Relaxed structures: Fd-3m La2Zr2O7(110) on F-43m GaAs(110)

1 cell of La2Zr2O7(110) on 4 of GaAs(110), with [1-10] along [1-10]; the film is strained by +4.8% and +4.8% in the plane and −2.7% along its normal. The learned potential PET-MAD placed the film on the substrate, for up to three pairs of terminations. DFT then relaxed up to 6 Å on each side of the interface, with the rest of the substrate held and the rest of the film rigid, and the same atoms of each slab alone.

The strained slab of Fd-3m La2Zr2O7(110) alone (20 La, 70 O and 20 Zr atoms), relaxed in r2SCAN+rVV10:
110
Lattice="7.9899 0 0 0 11.2994 0 0 0 32" pbc="T T F"
O 0.441 0.305 6.553
O 3.782 0.519 6.591
La 5.615 1.896 6.815
Zr 1.945 1.531 6.873
O 0.577 3.126 7.142
O 3.634 3.172 7.098
O 5.998 3.607 8.534
La 0.014 10.267 8.52
O 5.971 0.462 8.551
O 6.014 8.71 8.575
La 4.049 10.176 8.626
O 2.01 0.829 8.676
Zr 0.085 4.285 8.701
Zr 3.894 4.356 8.738
O 2.003 9.016 8.697
O 1.996 5.148 8.813
O 4.473 6 9.859
O 7.592 6.008 9.868
O 0.313 3.052 10.22
O 3.679 3.064 10.213
La 1.866 7.348 10.223
Zr 6.008 7.493 10.255
La 6.045 1.641 10.503
Zr 2.018 1.601 10.551
O 0.366 0.332 10.767
O 3.638 0.324 10.771
O 4.42 8.819 10.771
O 7.654 8.761 10.781
O 2.007 2.632 12.285
O 6.004 3.186 12.285
La 0.011 4.561 12.286
La 4.006 4.558 12.287
O 2.01 5.933 12.286
O 6.005 6.486 12.286
O 2.01 9.331 12.292
Zr 0.012 10.209 12.286
Zr 4.006 10.207 12.287
O 6.004 11.087 12.283
O 0.379 0.329 13.822
O 3.638 0.331 13.819
O 4.376 8.79 13.82
O 7.631 8.79 13.821
Zr 2.007 1.733 14.141
La 6.004 1.734 14.14
La 2.009 7.383 14.141
Zr 6.006 7.383 14.142
O 0.376 3.142 14.459
O 3.637 3.141 14.462
O 4.378 5.974 14.462
O 7.632 5.978 14.463
O 6.005 0.283 15.996
O 2.01 0.837 15.996
O 6.005 3.682 16.002
Zr 0.012 4.557 15.996
Zr 4.006 4.559 15.996
O 2.009 5.437 15.992
O 6.002 8.282 15.995
O 2.009 8.836 15.995
La 0.012 10.207 15.997
La 4.006 10.21 15.996
O 0.381 3.14 17.53
O 3.636 3.14 17.531
O 4.374 5.978 17.532
O 7.633 5.981 17.529
La 2.009 7.383 17.85
Zr 2.011 1.734 17.852
La 6.004 1.733 17.851
Zr 6.002 7.383 17.851
O 0.384 0.324 18.172
O 3.637 0.328 18.173
O 4.371 8.791 18.169
O 7.632 8.79 18.172
O 2.007 2.632 19.705
O 6.004 3.186 19.705
La 0.011 4.561 19.706
La 4.006 4.558 19.707
O 2.01 5.933 19.706
O 6.005 6.486 19.706
O 2.01 9.331 19.712
Zr 0.012 10.209 19.706
Zr 4.006 10.207 19.706
O 6.004 11.087 19.703
O 0.374 0.337 21.213
O 3.649 0.342 21.218
O 4.381 8.777 21.207
O 7.576 8.834 21.223
Zr 1.991 1.605 21.446
La 5.947 1.628 21.48
Zr 5.991 7.508 21.747
O 0.355 3.085 21.791
O 3.696 3.062 21.785
La 2.113 7.324 21.803
O 4.415 6.008 22.133
O 7.569 6.014 22.128
O 2.023 5.164 23.227
O 2.015 0.817 23.32
Zr 3.929 4.292 23.306
Zr 0.116 4.367 23.267
O 2.01 9.026 23.28
O 6.043 0.507 23.437
O 6.013 8.68 23.437
La 7.955 10.172 23.382
O 6.017 3.657 23.483
La 3.972 10.285 23.494
O 3.443 3.114 24.858
O 0.394 3.159 24.89
Zr 2.051 1.543 25.119
La 6.399 1.914 25.195
O 0.215 0.527 25.416
O 3.548 0.291 25.466
